Relaxed surfaces of YPt2Si2 (P4/nmm)

Miller indices refer to the conventional cell with roughly a = 4.2 Å, c = 9.9 Å. A slab's termination, or an adsorbate's site, needn't be the most stable one. Unless it was free, the lattice is the bulk crystal's, which may come from another functional.

A (001) slab (4 Pt, 4 Si and 2 Y atoms), relaxed in RPBE with the first 5 atoms held:
10
Lattice="4.2357 0 0 0 4.2357 0 0 0 23.985" pbc="T T F"
Y 3.177 3.177 6.673
Pt 1.059 1.059 7.565
Si 3.177 1.059 8.827
Si 1.059 3.177 8.827
Pt 3.177 3.177 10.045
Y 1.059 1.059 11.197
Si 3.177 3.177 12.455
Pt 3.177 1.059 13.714
Pt 1.059 3.177 13.714
Si 1.059 1.059 14.899

A (001) slab (4 Pt, 4 Si and 2 Y atoms), relaxed in RPBE with the first 5 atoms held:
10
Lattice="4.2357 0 0 0 4.2357 0 0 0 23.985" pbc="T T F"
Si 1.059 1.059 6.572
Pt 3.177 1.059 7.758
Pt 1.059 3.177 7.758
Si 3.177 3.177 9.031
Y 1.059 1.059 10.231
Pt 3.177 3.177 11.421
Si 3.177 1.059 12.643
Si 1.059 3.177 12.643
Pt 1.059 1.059 13.905
Y 3.177 3.177 14.801

A (001) slab with OH added as an adsorbate (1 H, 1 O, 16 Pt, 16 Si and 8 Y atoms), relaxed in RPBE with the first 20 atoms held:
42
Lattice="8.4715 0 0 0 8.4715 0 0 0 23.985" pbc="T T F"
Si 1.059 1.059 6.572
Si 5.295 1.059 6.572
Si 1.059 5.295 6.572
Si 5.295 5.295 6.572
Pt 3.177 1.059 7.758
Pt 7.413 1.059 7.758
Pt 1.059 3.177 7.758
Pt 5.295 3.177 7.758
Pt 3.177 5.295 7.758
Pt 7.413 5.295 7.758
Pt 1.059 7.413 7.758
Pt 5.295 7.413 7.758
Si 3.177 3.177 9.031
Si 7.413 3.177 9.031
Si 3.177 7.413 9.031
Si 7.413 7.413 9.031
Y 1.059 1.059 10.231
Y 5.295 1.059 10.231
Y 1.059 5.295 10.231
Y 5.295 5.295 10.231
Pt 3.178 3.228 11.433
Pt 7.416 3.225 11.421
Pt 3.178 7.361 11.433
Pt 7.416 7.364 11.421
Si 7.406 1.059 12.535
Si 3.131 1.059 12.57
Si 1.076 3.223 12.668
Si 5.281 3.252 12.663
Si 7.403 5.295 12.709
Si 5.281 7.337 12.663
Si 1.076 7.366 12.668
Si 3.181 5.295 12.804
Pt 5.307 1.059 13.74
Pt 0.992 1.059 13.795
Pt 1.047 5.295 13.982
Pt 5.301 5.295 14.012
Y 7.404 3.109 14.785
Y 7.404 7.48 14.785
Y 3.19 2.874 14.962
Y 3.19 7.715 14.962
O 3.127 1.059 16.424
H 2.262 1.059 16.875

A (001) slab with OH added as an adsorbate (1 H, 1 O, 16 Pt, 16 Si and 8 Y atoms), relaxed in RPBE with the first 20 atoms held:
42
Lattice="8.4715 0 0 0 8.4715 0 0 0 23.985" pbc="T T F"
Si 1.059 1.059 6.572
Si 5.295 1.059 6.572
Si 1.059 5.295 6.572
Si 5.295 5.295 6.572
Pt 3.177 1.059 7.758
Pt 7.413 1.059 7.758
Pt 1.059 3.177 7.758
Pt 5.295 3.177 7.758
Pt 3.177 5.295 7.758
Pt 7.413 5.295 7.758
Pt 1.059 7.413 7.758
Pt 5.295 7.413 7.758
Si 3.177 3.177 9.031
Si 7.413 3.177 9.031
Si 3.177 7.413 9.031
Si 7.413 7.413 9.031
Y 1.059 1.059 10.231
Y 5.295 1.059 10.231
Y 1.059 5.295 10.231
Y 5.295 5.295 10.231
Pt 3.178 3.175 11.428
Pt 7.413 3.176 11.427
Pt 3.178 7.412 11.427
Pt 7.414 7.411 11.414
Si 7.412 1.059 12.637
Si 7.412 5.293 12.637
Si 1.061 7.413 12.637
Si 5.295 7.413 12.637
Si 3.178 1.072 12.678
Si 1.074 3.175 12.677
Si 5.282 3.175 12.678
Si 3.178 5.28 12.677
Pt 1.051 1.049 13.893
Pt 5.304 1.049 13.896
Pt 1.05 5.303 13.89
Pt 5.304 5.303 13.893
Y 7.413 3.174 14.803
Y 3.179 7.412 14.803
Y 7.412 7.413 14.793
Y 3.177 3.177 15.08
O 3.164 3.19 17.113
H 3.16 3.193 18.075

A (001) slab with O2H added as an adsorbate (1 H, 2 O, 16 Pt, 16 Si and 8 Y atoms), relaxed in RPBE with the first 20 atoms held:
43
Lattice="8.4715 0 0 0 8.4715 0 0 0 23.985" pbc="T T F"
Si 1.059 1.059 6.572
Si 5.295 1.059 6.572
Si 1.059 5.295 6.572
Si 5.295 5.295 6.572
Pt 3.177 1.059 7.758
Pt 7.413 1.059 7.758
Pt 1.059 3.177 7.758
Pt 5.295 3.177 7.758
Pt 3.177 5.295 7.758
Pt 7.413 5.295 7.758
Pt 1.059 7.413 7.758
Pt 5.295 7.413 7.758
Si 3.177 3.177 9.031
Si 7.413 3.177 9.031
Si 3.177 7.413 9.031
Si 7.413 7.413 9.031
Y 1.059 1.059 10.231
Y 5.295 1.059 10.231
Y 1.059 5.295 10.231
Y 5.295 5.295 10.231
Pt 3.155 3.149 11.422
Pt 7.452 3.138 11.431
Pt 3.149 7.452 11.439
Pt 7.444 7.451 11.438
Si 5.28 3.102 12.636
Si 3.1 5.264 12.64
Si 7.494 5.265 12.579
Si 5.277 7.488 12.578
Si 7.404 1.085 12.714
Si 1.077 7.419 12.683
Si 3.08 1.107 12.791
Si 1.096 3.106 12.798
Pt 5.327 5.336 13.617
Pt 5.24 1.007 13.888
Pt 1.025 5.277 13.896
Pt 0.992 0.995 14.035
Y 7.403 7.362 14.77
Y 3.179 7.232 14.924
Y 7.181 3.221 15.008
Y 3.781 3.648 15.456
O 5.607 3.379 16.357
O 3.403 5.689 16.566
H 4.072 5.776 17.267

A (001) slab with O2H added as an adsorbate (1 H, 2 O, 16 Pt, 16 Si and 8 Y atoms), relaxed in RPBE with the first 20 atoms held:
43
Lattice="8.4715 0 0 0 8.4715 0 0 0 23.985" pbc="T T F"
Y 3.177 3.177 6.673
Y 7.413 3.177 6.673
Y 3.177 7.413 6.673
Y 7.413 7.413 6.673
Pt 1.059 1.059 7.565
Pt 5.295 1.059 7.565
Pt 1.059 5.295 7.565
Pt 5.295 5.295 7.565
Si 3.177 1.059 8.827
Si 7.413 1.059 8.827
Si 1.059 3.177 8.827
Si 5.295 3.177 8.827
Si 3.177 5.295 8.827
Si 7.413 5.295 8.827
Si 1.059 7.413 8.827
Si 5.295 7.413 8.827
Pt 3.177 3.177 10.045
Pt 7.413 3.177 10.045
Pt 3.177 7.413 10.045
Pt 7.413 7.413 10.045
Y 1.059 1.059 11.211
Y 5.296 1.059 11.222
Y 1.059 5.295 11.228
Y 5.295 5.295 11.199
Si 3.159 3.168 12.456
Si 7.427 3.175 12.456
Si 3.162 7.413 12.456
Si 7.431 7.422 12.456
Pt 3.163 1.053 13.732
Pt 7.434 1.063 13.733
Pt 5.293 3.188 13.707
Pt 3.181 5.29 13.706
Pt 7.408 5.3 13.704
Pt 5.297 7.4 13.706
Pt 1.056 3.152 13.781
Pt 1.061 7.445 13.782
Si 5.299 1.058 14.871
Si 1.058 5.299 14.894
Si 5.295 5.294 14.92
Si 1.064 1.063 15.04
O 1.04 1.26 16.726
O 1.235 8.423 17.451
H 1.992 0.217 18.01

A (001) slab (16 Pt, 16 Si and 8 Y atoms), relaxed in RPBE with the first 20 atoms held:
40
Lattice="8.4715 0 0 0 8.4715 0 0 0 23.985" pbc="T T F"
Y 3.177 3.177 6.673
Y 7.413 3.177 6.673
Y 3.177 7.413 6.673
Y 7.413 7.413 6.673
Pt 1.059 1.059 7.565
Pt 5.295 1.059 7.565
Pt 1.059 5.295 7.565
Pt 5.295 5.295 7.565
Si 3.177 1.059 8.827
Si 7.413 1.059 8.827
Si 1.059 3.177 8.827
Si 5.295 3.177 8.827
Si 3.177 5.295 8.827
Si 7.413 5.295 8.827
Si 1.059 7.413 8.827
Si 5.295 7.413 8.827
Pt 3.177 3.177 10.045
Pt 7.413 3.177 10.045
Pt 3.177 7.413 10.045
Pt 7.413 7.413 10.045
Y 1.059 1.059 11.205
Y 5.295 1.059 11.202
Y 1.059 5.295 11.202
Y 5.295 5.295 11.204
Si 3.176 3.175 12.454
Si 7.412 3.178 12.454
Si 3.177 7.411 12.454
Si 7.413 7.414 12.454
Pt 3.176 1.057 13.716
Pt 7.416 1.061 13.716
Pt 1.059 3.175 13.718
Pt 5.294 3.175 13.716
Pt 3.175 5.292 13.714
Pt 7.413 5.297 13.714
Pt 1.059 7.416 13.718
Pt 5.295 7.413 13.716
Si 1.06 1.06 14.907
Si 5.296 1.058 14.9
Si 1.058 5.296 14.899
Si 5.294 5.294 14.898
